Relaxed surfaces of SrPb2In2O8 (P21/m)

Miller indices refer to the conventional cell with roughly a = 9.9 Å, b = 3.3 Å, c = 11.6 Å, beta = 90.5°. A slab's termination, or an adsorbate's site, needn't be the most stable one. Unless it was free, the lattice is the bulk crystal's, which may come from another functional.

A (11-3) slab (20 In, 80 O, 20 Pb and 10 Sr atoms), relaxed in r2SCAN with the first 52 atoms held:
130
Lattice="10.3817 0 0 -3.3367 15.0098 0 0 0 29.0982" pbc="T T F"
Pb 2.57 4.301 12.342
O 1.486 9.125 12.5
Pb 8.97 4.656 12.583
O 1.451 14.568 12.614
Pb 8.569 1.318 12.843
O 2.37 6.415 12.812
O 2.334 11.859 12.926
Pb 4.588 1.673 13.084
O 4.394 3.808 13.54
O 7.329 8.091 13.623
O 4.114 9.221 13.572
In 0.37 12.813 13.564
Sr -0.689 9.258 13.711
O -0.561 6.392 13.819
O 7.912 11.036 13.762
O 7.217 4.94 13.857
In 6.071 9.87 13.901
O 9.247 3.025 14.027
In 7.056 13.105 13.982
O 6.643 1.573 14.064
O 5.216 11.939 14.121
Sr 3.434 13.717 14.172
O 1.688 4.157 14.344
In 2.375 10.162 14.319
O -1.369 13.754 14.311
O 5.798 14.884 14.261
Pb 1.495 6.292 14.799
Pb 7.895 6.648 15.04
O 0.411 11.116 14.957
O 3.713 1.55 15.072
Pb 7.495 3.309 15.3
O 1.295 8.407 15.269
O 1.26 13.85 15.383
Pb 3.513 3.664 15.541
O 3.32 5.8 15.997
O 3.04 11.212 16.029
In -0.704 14.805 16.021
O 6.254 10.083 16.08
Sr -1.763 11.25 16.168
O 6.837 13.027 16.219
O 6.142 6.932 16.314
O -1.636 8.384 16.276
In 9.318 0.086 16.439
In 4.996 11.862 16.359
O 5.568 3.564 16.521
O 8.173 5.016 16.484
Sr 5.696 0.698 16.629
O 4.141 13.931 16.578
O 8.06 1.865 16.718
O 0.893 0.736 16.769
O 0.613 6.148 16.801
In 1.301 12.153 16.777
O 3.502 10.67 7.681
O 4.28 7.881 8.178
Pb 3.387 12.542 8.408
O 3.232 14.549 8.575
O 6.201 5.34 8.712
O 9.407 0.637 8.823
O 9.403 4.168 8.779
Sr 1.264 5.124 8.849
In 2.633 8.919 8.808
O -0.453 6.994 8.865
Sr 5.748 9.859 8.923
O 1.477 2.685 9.082
In 8.139 5.832 9.12
In -1.171 8.955 9.216
O 7.294 7.905 9.254
O -2.312 10.672 9.295
O 0.8 9.687 9.354
O 5.291 12.412 9.422
O 3.718 0.219 9.451
In 4.565 6.249 9.54
Pb -0.518 2.431 9.859
Pb 3.316 2.159 9.981
O 2.507 7.055 10.026
O 3.445 4.377 10.224
O 2.279 12.55 10.235
Pb 6.077 14.226 10.313
O 3.417 9.853 10.544
Pb 2.197 14.737 10.513
O 5.347 1.855 11.05
In 1.403 10.809 11.138
O 8.324 6.121 11.237
O 5.141 7.121 11.327
Sr 0.372 7.166 11.337
O 8.311 2.941 11.387
O -1.385 8.955 11.373
In -2.284 11.085 11.423
O -0.163 0.94 11.481
O 0.534 4.569 11.452
In 7.078 7.878 11.493
O 6.279 9.922 11.637
O 4.271 14.591 11.619
Sr 4.496 11.683 11.724
O 6.916 12.9 11.756
In 3.428 8.155 11.92
O -0.34 11.684 11.909
O 2.672 2.166 12.036
Pb 0.461 8.237 17.382
O -0.669 13.115 17.401
Pb 6.799 8.613 17.496
O 2.62 3.543 17.732
O 0.331 10.421 17.679
Pb 6.477 5.315 17.835
O 3.599 0.903 17.855
Pb 2.526 5.682 17.975
In 1.478 1.739 18.481
O 1.975 13.228 18.589
O 9.1 0.045 18.668
O 2.139 7.573 18.667
O 4.987 8.993 18.676
O 7.561 10.553 18.689
O 5.098 12.235 18.711
In 3.902 14.06 18.738
In 8.332 2.15 18.84
Sr -2.854 13.398 18.781
O 4.503 5.412 18.896
O 6.934 7.084 19.032
O 6.485 0.982 19.103
Sr 4.777 2.784 19.124
O 6.985 3.775 19.147
In 0.173 14.11 19.12
O -0.132 2.753 19.217
O -0.658 8.445 19.307
Pb -0.758 10.439 19.535
O 1.889 0.136 19.832
Pb 5.635 10.623 19.846
O -0.823 12.321 20.211
Pb 5.059 7.384 20.3
O 5.761 9.501 21.453

A (21-2) slab (20 In, 80 O, 20 Pb and 10 Sr atoms), relaxed in r2SCAN with the first 55 atoms held:
130
Lattice="11.8851 0 0 -3.8535 12.8757 0 0 0 29.1835" pbc="T T F"
O 5.099 0.988 12.02
In 5.46 10.965 12.08
O -0.543 10.673 12.172
O 2.07 0.381 12.261
O 3.891 12.463 12.432
Pb -0.807 4.757 12.514
In -2.728 11.208 12.512
O 1.482 8.177 12.63
O 5.13 4.341 12.704
O 7.374 2.687 12.932
O 7.169 11.727 13.006
Pb 1.426 2.271 13.123
In -0.507 8.695 13.125
O 4.759 7.441 13.204
O -1.451 6.647 13.375
O -2.692 9.23 13.465
O 7.405 6.04 13.616
In 3.191 8.938 13.556
Pb 5.373 2.44 13.776
O 0.787 4.186 13.977
O 1.974 10.774 14.014
Sr -0.051 12.268 14.024
Sr 6.824 8.807 14.115
O 4.798 10.3 14.125
O 9.839 4.013 14.162
Pb 5.253 5.759 14.362
O 3.221 2.159 14.522
In 3.582 12.137 14.582
O -2.421 11.845 14.674
O 0.192 1.552 14.764
O 5.867 0.758 14.934
Pb 9.201 5.928 15.016
In 7.28 12.38 15.014
O -0.396 9.348 15.132
O 3.253 5.512 15.206
O 5.496 3.858 15.434
O 9.145 0.022 15.509
Pb -0.452 3.442 15.625
In -2.385 9.867 15.627
O 2.881 8.612 15.706
O 8.556 7.818 15.877
O 7.315 10.401 15.967
O 5.527 7.211 16.118
In 1.313 10.109 16.059
Pb 3.495 3.611 16.278
Sr 1.924 0.564 16.526
O -1.09 5.358 16.479
O 0.096 11.946 16.516
Sr 4.946 9.978 16.617
O 2.921 11.472 16.627
O 7.961 5.184 16.664
Pb 3.375 6.93 16.865
O 1.343 3.331 17.025
In 5.558 0.432 17.085
O 11.44 0.14 17.176
O 8.998 1.729 7.644
O 8.415 5.174 8.159
O -0.841 3.937 8.769
In 7.096 6.611 8.764
Pb 9.076 0.119 8.906
O 5.819 8.265 8.853
O 1.849 1.869 9.012
Sr 3.588 9.518 8.97
Pb 9.026 3.348 9.136
Sr -1.386 6.338 9.069
O 8.637 7.97 9.15
O 1.186 9.473 9.6
In 7.39 9.625 9.635
O 5.862 11.14 9.592
O 3.278 12.626 9.654
O 0.024 12.154 9.757
O 3.269 7.299 9.936
Pb 0.905 3.451 9.956
In -0.768 10.131 10.128
O 7.066 3.192 10.155
O -2.806 10.599 10.406
Pb 3.182 1.035 10.543
O 9.315 1.557 10.458
O 0.52 5.497 10.694
In 1.369 7.558 10.689
O 6.546 6.245 10.755
O -0.817 8.031 10.875
O 9.276 4.988 11.119
In 4.977 7.693 11.088
Pb 7.259 1.28 11.27
O 2.642 2.967 11.414
O 3.879 9.651 11.426
Sr 1.874 11.24 11.414
O 6.647 9.103 11.568
O -0.204 2.846 11.681
Sr 8.73 7.551 11.702
Pb 7.2 4.562 11.896
O 10.006 2.764 17.107
O 4.046 1.924 17.363
In 9.323 0.735 17.484
O 1.321 6.642 17.56
Pb 7.474 7.089 17.588
O -2.257 10.539 17.669
O 7.282 1.146 17.959
O 3.514 4.99 17.983
Pb 9.592 4.604 18.246
In 7.61 11.055 18.174
O 0.864 9.81 18.442
O 5.387 11.556 18.36
O 6.735 8.928 18.47
In -0.603 11.473 18.541
O 3.504 8.342 18.64
O 5.752 6.335 18.664
Pb 1.466 4.688 18.872
O 2.199 0.321 19.016
O 8.978 6.499 18.953
Pb 1.349 7.957 19.185
O 1.044 12.729 19.158
O -0.506 4.107 19.324
Sr 2.99 11.192 19.272
Sr 0.126 1.529 19.539
In 3.74 1.726 19.477
O 9.605 1.291 19.616
O 7.969 3.861 19.745
In 7.522 1.766 19.935
O 2.195 3.043 19.969
Pb 5.342 8.147 20.008
Pb 6.108 4.807 20.085
O 7.66 11.873 20.132
O 5.496 2.768 20.223
O 1.486 6.376 20.397
In 5.675 12.075 20.443
O 4.784 9.964 20.772
O 3.795 12.786 20.927
O 5.637 6.448 21.329
